Relaxed structures from a DFT study of the hcp Ru(0001) / 11 atomic planes of N-terminated rock-salt TiN(111) / hcp Ru(0001) junction

They can include metastable forms and reference structures, such as a clean host or a free molecule. Learned potentials proposed many of the starting structures, and made any amorphous part.

The stack (N42Ru89Ti35), relaxed in r2SCAN under constraints:
166
Lattice="8.0479 0 0 -4.024 6.9697 0 0 0 46" pbc="T T F"
Ru 0 1.549 6.5
Ru 2.683 1.549 6.5
Ru 5.365 1.549 6.5
Ru -1.341 3.872 6.5
Ru 1.341 3.872 6.5
Ru 4.024 3.872 6.5
Ru -2.683 6.195 6.5
Ru 0 6.195 6.5
Ru 2.683 6.195 6.5
Ru 0 0 8.64
Ru 2.683 0 8.64
Ru 5.365 0 8.64
Ru -1.341 2.323 8.64
Ru 1.341 2.323 8.64
Ru 4.024 2.323 8.64
Ru -2.683 4.646 8.64
Ru 0 4.646 8.64
Ru 2.683 4.646 8.64
Ru 0.004 1.556 10.777
Ru 2.683 1.55 10.807
Ru 5.365 1.551 10.76
Ru -1.342 3.882 10.777
Ru 1.345 3.877 10.782
Ru 4.027 3.866 10.775
Ru -2.688 6.196 10.768
Ru -0.006 6.206 10.767
Ru 2.681 6.195 10.773
Ru -0.001 0.012 12.915
Ru 2.652 0.019 12.944
Ru 5.357 0.007 12.885
Ru 1.367 2.322 12.923
Ru 4.004 2.312 12.946
Ru -1.341 2.359 12.905
Ru -0.001 4.643 12.917
Ru 2.709 4.626 12.93
Ru 5.363 4.643 12.915
Ru 0.029 1.517 14.985
Ru 5.457 1.556 14.956
Ru 1.312 3.897 14.993
Ru -2.751 6.17 15.047
Ru 2.634 6.167 14.964
Ru -0.005 6.272 14.95
Ru 4.005 3.849 15.092
Ru -1.291 3.882 15.088
N -2.665 4.736 16.589
N 0.815 0.762 16.712
N 3.081 2.884 16.727
N 0.145 3.82 16.741
N -0.376 6.785 16.837
N 5.916 1.818 16.879
N 2.518 5.836 16.917
Ti 1.378 2.476 17.595
Ti 4.182 1.493 17.704
Ti 7.091 0.514 17.764
Ti 3.647 4.477 17.805
Ti 0.774 5.471 17.755
Ti -2.096 6.489 17.803
Ti -1.522 3.458 17.861
N 2.49 1.161 19.045
N 5.366 0.166 19.1
N -0.367 2.147 19.06
N 4.796 3.158 19.077
N 1.919 4.137 19.059
N -0.957 5.14 19.074
N 4.238 6.133 19.082
Ti 3.072 2.804 20.243
Ti 0.754 0.846 20.251
Ti 5.909 1.818 20.285
Ti 0.207 3.808 20.251
Ti -2.671 4.82 20.292
Ti 2.522 5.807 20.284
Ti -0.369 6.771 20.271
N 7.096 0.495 21.467
N 4.214 1.488 21.474
N 1.354 2.484 21.47
N -1.518 3.478 21.474
N 3.64 4.467 21.472
N 0.775 5.471 21.473
N -2.103 6.473 21.472
Ti 5.378 0.174 22.673
Ti 2.51 1.149 22.679
Ti -0.372 2.138 22.679
Ti 4.793 3.165 22.684
Ti 1.909 4.148 22.68
Ti -0.951 5.131 22.694
Ti 4.221 6.133 22.681
N 0.781 0.833 23.89
N 5.935 1.822 23.892
N 3.07 2.816 23.897
N 0.204 3.811 23.89
N -2.676 4.802 23.896
N 2.501 5.794 23.891
N -0.38 6.799 23.89
Ti 7.096 0.487 25.067
Ti 4.207 1.477 25.122
Ti 1.35 2.502 25.12
Ti -1.495 3.468 25.081
Ti 3.663 4.457 25.121
Ti 0.767 5.499 25.085
Ti -2.131 6.454 25.081
N 5.384 0.162 26.288
N 2.5 1.165 26.316
N -0.381 2.14 26.286
N 4.787 3.143 26.317
N 1.932 4.135 26.316
N -0.951 5.138 26.263
N 4.214 6.141 26.287
Ti 0.787 0.821 27.526
Ti 5.942 1.833 27.524
Ti 2.489 5.793 27.521
Ti 0.214 3.834 27.62
Ti -2.661 4.783 27.614
Ti -0.405 6.796 27.614
Ti 3.073 2.814 27.772
N -1.487 3.462 28.479
N 0.768 5.513 28.479
N -2.136 6.44 28.48
N 4.28 1.464 28.638
N 1.3 2.444 28.637
N 3.639 4.533 28.637
N 7.097 0.489 28.845
Ru 0.404 1.304 30.289
Ru 5.709 1.257 30.289
Ru 3.096 5.869 30.288
Ru 3.119 1.26 30.405
Ru 1.706 3.542 30.405
Ru -1.013 3.607 30.421
Ru 4.389 3.626 30.405
Ru 0.399 5.846 30.419
Ru -2.246 5.951 30.42
Ru 1.703 0.501 32.465
Ru 4.416 0.485 32.464
Ru 7.096 0.487 32.47
Ru 0.384 2.809 32.464
Ru 3.071 2.81 32.472
Ru 5.754 2.782 32.465
Ru -0.953 5.133 32.501
Ru 1.754 5.15 32.465
Ru 4.412 5.138 32.463
Ru 0.382 1.265 34.621
Ru 3.071 1.26 34.612
Ru 5.755 1.255 34.621
Ru -0.956 3.587 34.63
Ru 1.728 3.585 34.612
Ru 4.412 3.586 34.613
Ru -2.292 5.909 34.631
Ru 0.387 5.905 34.63
Ru 3.076 5.912 34.621
Ru 1.729 0.491 36.758
Ru 4.412 0.491 36.758
Ru 7.095 0.491 36.758
Ru 0.388 2.814 36.758
Ru 3.071 2.814 36.758
Ru 5.753 2.814 36.758
Ru -0.953 5.138 36.758
Ru 1.729 5.138 36.758
Ru 4.412 5.138 36.758
Ru 0.388 1.266 38.898
Ru 3.071 1.266 38.898
Ru 5.753 1.266 38.898
Ru -0.953 3.589 38.898
Ru 1.729 3.589 38.898
Ru 4.412 3.589 38.898
Ru -2.295 5.912 38.898
Ru 0.388 5.912 38.898
Ru 3.071 5.912 38.898

One of the parted halves (N42Ru45Ti35), relaxed in r2SCAN with the first 18 atoms held:
122
Lattice="8.0479 0 0 -4.024 6.9697 0 0 0 46" pbc="T T F"
Ru 0 1.549 6.5
Ru 2.683 1.549 6.5
Ru 5.365 1.549 6.5
Ru -1.341 3.872 6.5
Ru 1.341 3.872 6.5
Ru 4.024 3.872 6.5
Ru -2.683 6.195 6.5
Ru 0 6.195 6.5
Ru 2.683 6.195 6.5
Ru 0 0 8.64
Ru 2.683 0 8.64
Ru 5.365 0 8.64
Ru -1.341 2.323 8.64
Ru 1.341 2.323 8.64
Ru 4.024 2.323 8.64
Ru -2.683 4.646 8.64
Ru 0 4.646 8.64
Ru 2.683 4.646 8.64
Ru 0 1.553 10.785
Ru 2.684 1.553 10.785
Ru 5.368 1.551 10.768
Ru -1.342 3.883 10.777
Ru 1.341 3.878 10.786
Ru 4.031 3.874 10.778
Ru -2.687 6.196 10.778
Ru 0.001 6.203 10.768
Ru 2.681 6.199 10.767
Ru 0 0.002 12.936
Ru 5.366 0.005 12.897
Ru 1.342 2.329 12.926
Ru 4.029 2.331 12.935
Ru -1.342 2.357 12.934
Ru 2.71 4.638 12.934
Ru -2.682 4.652 12.929
Ru -0.003 4.655 12.934
Ru -1.365 6.96 12.934
Ru 0.025 1.514 14.993
Ru 5.426 1.534 14.98
Ru 2.706 1.598 14.993
Ru 1.294 3.88 14.993
Ru 2.635 6.16 14.979
Ru -0.009 6.265 14.979
Ru 4.008 3.836 15.112
Ru -1.294 3.883 15.11
Ru -2.707 6.241 15.111
N -2.679 4.656 16.552
N 0.779 0.616 16.762
N 3.116 2.704 16.762
N 0.138 3.686 16.762
N 5.905 1.688 16.918
N 2.53 5.679 16.919
N -0.375 6.607 16.918
Ti 1.344 2.336 17.629
Ti 7.079 0.369 17.786
Ti 4.206 1.315 17.784
Ti 0.799 5.324 17.784
Ti -1.525 3.317 17.877
Ti 3.63 4.33 17.876
Ti -2.094 6.329 17.876
N 5.369 0.013 19.134
N 2.487 1.016 19.082
N -0.368 2.007 19.082
N 4.799 3.011 19.112
N 1.917 3.985 19.082
N -0.966 4.989 19.112
N 4.227 5.978 19.112
Ti 0.754 0.69 20.28
Ti 5.917 1.685 20.319
Ti 3.07 2.649 20.28
Ti 0.215 3.674 20.279
Ti -2.678 4.661 20.34
Ti 2.52 5.673 20.319
Ti -0.376 6.622 20.319
N 7.094 0.351 21.503
N 4.215 1.339 21.503
N 1.346 2.337 21.496
N -1.518 3.331 21.501
N 3.639 4.32 21.502
N 0.775 5.321 21.503
N -2.107 6.329 21.502
Ti 5.369 0.014 22.701
Ti 2.505 1.011 22.707
Ti -0.382 1.996 22.708
Ti 4.788 3.01 22.714
Ti 1.913 4.003 22.706
Ti -0.958 4.982 22.714
Ti 4.231 5.989 22.714
N 0.773 0.681 23.931
N 5.941 1.672 23.93
N 3.067 2.671 23.931
N 0.197 3.662 23.931
N -2.678 4.661 23.937
N 2.496 5.66 23.93
N -0.376 6.651 23.93
Ti 7.094 0.341 25.158
Ti 4.225 1.344 25.157
Ti 1.346 2.337 25.155
Ti -1.518 3.34 25.153
Ti 3.647 4.317 25.154
Ti 0.767 5.327 25.156
Ti -2.114 6.326 25.152
N 5.37 0.016 26.264
N 2.498 1.01 26.257
N -0.38 2.006 26.257
N 4.794 3.002 26.262
N 1.921 4 26.258
N -0.952 4.993 26.261
N 4.22 5.99 26.261
Ti 0.77 0.679 27.806
Ti 5.943 1.674 27.805
Ti 3.071 2.671 27.806
Ti 0.196 3.668 27.806
Ti -2.678 4.662 27.803
Ti 2.496 5.658 27.805
Ti -0.378 6.653 27.804
N 7.094 0.348 28.528
N 4.22 1.343 28.528
N 1.346 2.339 28.525
N -1.529 3.334 28.526
N 3.646 4.33 28.526
N 0.771 5.326 28.528
N -2.103 6.321 28.526

One of the parted halves (Ru45), relaxed in r2SCAN with the first 18 atoms held:
45
Lattice="8.0479 0 0 -4.024 6.9697 0 0 0 46" pbc="T T F"
Ru 1.725 0.335 36.796
Ru 4.408 0.335 36.796
Ru 7.09 0.335 36.796
Ru 0.384 2.659 36.796
Ru 3.066 2.659 36.796
Ru 5.749 2.659 36.796
Ru -0.958 4.982 36.796
Ru 1.725 4.982 36.796
Ru 4.408 4.982 36.796
Ru 0.384 1.11 38.937
Ru 3.066 1.11 38.937
Ru 5.749 1.11 38.937
Ru -0.958 3.433 38.937
Ru 1.725 3.433 38.937
Ru 4.408 3.433 38.937
Ru -2.299 5.756 38.937
Ru 0.384 5.756 38.937
Ru 3.066 5.756 38.937
Ru 0.384 1.107 30.438
Ru 3.066 1.107 30.438
Ru 5.749 1.107 30.438
Ru -0.958 3.43 30.438
Ru 1.725 3.43 30.439
Ru 4.408 3.43 30.438
Ru -2.299 5.753 30.439
Ru 0.384 5.753 30.438
Ru 3.066 5.753 30.438
Ru 1.725 0.334 32.501
Ru 4.408 0.334 32.501
Ru 7.09 0.334 32.501
Ru 0.384 2.657 32.501
Ru 3.066 2.657 32.501
Ru 5.749 2.657 32.501
Ru -0.958 4.98 32.501
Ru 1.725 4.981 32.501
Ru 4.408 4.98 32.501
Ru 0.384 1.104 34.657
Ru 3.066 1.104 34.657
Ru 5.749 1.104 34.657
Ru -0.958 3.428 34.657
Ru 1.725 3.428 34.657
Ru 4.408 3.428 34.657
Ru -2.299 5.751 34.657
Ru 0.384 5.751 34.657
Ru 3.066 5.751 34.657
